Relaxed surfaces of NbFeAs (F-43m)

Miller indices refer to the conventional cell with roughly a = 5.7 Å. A slab's termination, or an adsorbate's site, needn't be the most stable one. Unless it was free, the lattice is the bulk crystal's, which may come from another functional.

A (111) slab (5 As, 5 Fe and 5 Nb atoms), relaxed in r2SCAN with the first 5 atoms held:
15
Lattice="4.0046 0 0 -2.0023 3.468 0 0 0 29.4937" pbc="T T F"
Nb 0 2.312 12.295
As 0 0 13.929
Fe 0 2.312 14.747
Nb 2.002 1.156 15.564
As 0 2.312 17.199
As 0 2.312 7.558
Fe 2.002 1.156 8.22
Nb 0 0 9.022
As 2.002 1.156 10.666
Fe 0 0 11.482
Fe 2.002 1.156 18.017
Nb 0 0 18.82
As 2.002 1.156 20.506
Fe 0 0 21.269
Nb 0 2.312 22.051

A (110) slab (8 As, 8 Fe and 8 Nb atoms), relaxed in r2SCAN:
24
Lattice="4.0046 0 0 0 5.6633 0 0 0 28.7959" pbc="T T F"
As 0 2.794 7.359
Nb 0 5.565 7.427
Fe 2.002 1.363 7.496
As 2.002 0.003 9.403
Nb 2.002 2.827 9.352
Fe 0 4.302 9.378
Nb 0 0.028 11.401
Fe 2.002 1.435 11.397
As 0 2.855 11.389
As 2.002 0.02 13.399
Nb 2.002 2.853 13.395
Fe 0 4.271 13.397
Nb 0 0.022 15.401
Fe 2.002 1.439 15.399
As 0 2.852 15.397
As 2.002 0.023 17.407
Nb 2.002 2.859 17.395
Fe 0 4.267 17.399
Fe 2.002 1.47 19.418
As 0 2.834 19.393
Nb 0 5.659 19.444
Fe 0 4.195 21.3
Nb 2.002 2.733 21.369
As 2.002 5.625 21.437

A (331) slab (10 As, 10 Fe and 10 Nb atoms), relaxed in r2SCAN with the first 12 atoms held:
30
Lattice="4.0046 0 0 2.0023 8.7277 0 0 0 27.1229" pbc="T T F"
As 4.005 3.675 11.288
Fe 2.002 2.297 11.613
Nb 4.005 0.919 11.937
As 2.002 6.89 12.587
Fe 4.005 5.512 12.912
Nb 2.002 4.134 13.237
As 2.002 1.378 13.886
Fe 0 0 14.211
Nb 4.005 7.35 14.536
As 4.005 4.594 15.185
Fe 2.002 3.215 15.51
Nb 4.005 1.837 15.835
As 4.005 2.538 7.559
Fe 2.002 1.308 7.867
Nb 2.002 8.571 8.116
As 2.002 5.921 8.683
Fe 4.005 4.568 8.986
Nb 2.002 3.201 9.307
As 2.002 0.435 10.019
Fe 2.002 7.819 10.305
Nb 4.005 6.404 10.611
As 2.002 7.806 16.507
Fe 4.005 6.477 16.822
Nb 2.002 5.044 17.158
As 2.002 2.226 17.788
Fe 4.005 0.91 18.104
Nb 4.005 8.189 18.468
As 4.005 5.482 19.116
Fe 2.002 4.02 19.295
Nb 4.005 2.684 19.656

A (100) slab (12 As, 12 Fe and 12 Nb atoms), relaxed in r2SCAN:
36
Lattice="5.6633 0 0 0 5.6633 0 0 0 31.7699" pbc="T T F"
Fe 1.416 4.247 7.646
As 2.85 0.018 8.758
Nb 5.642 0.021 8.836
Nb 2.853 2.81 8.836
As 5.645 2.814 8.758
Fe 1.416 1.416 10.237
Fe 4.247 4.247 10.237
Nb 2.835 0.003 11.625
As 5.662 0.001 11.649
As 2.833 2.831 11.649
Nb 5.66 2.828 11.625
Fe 4.247 1.416 13.048
Fe 1.416 4.247 13.055
Nb 0 0 14.472
As 2.832 0 14.465
As 0 2.832 14.465
Nb 2.831 2.832 14.472
Fe 1.416 1.416 15.885
Fe 4.247 4.247 15.885
As 0 0 17.305
Nb 2.832 0 17.298
Nb 0 2.831 17.298
As 2.832 2.832 17.305
Fe 4.247 1.416 18.715
Fe 1.416 4.247 18.722
As 0.001 2.833 20.121
Nb 2.828 2.835 20.145
Nb 0.003 5.66 20.145
As 2.831 5.662 20.121
Fe 1.416 1.416 21.533
Fe 4.247 4.247 21.533
Nb 0.021 2.853 22.934
Nb 2.81 5.642 22.934
As 2.814 2.85 23.011
As 0.018 5.645 23.011
Fe 4.247 1.416 24.123
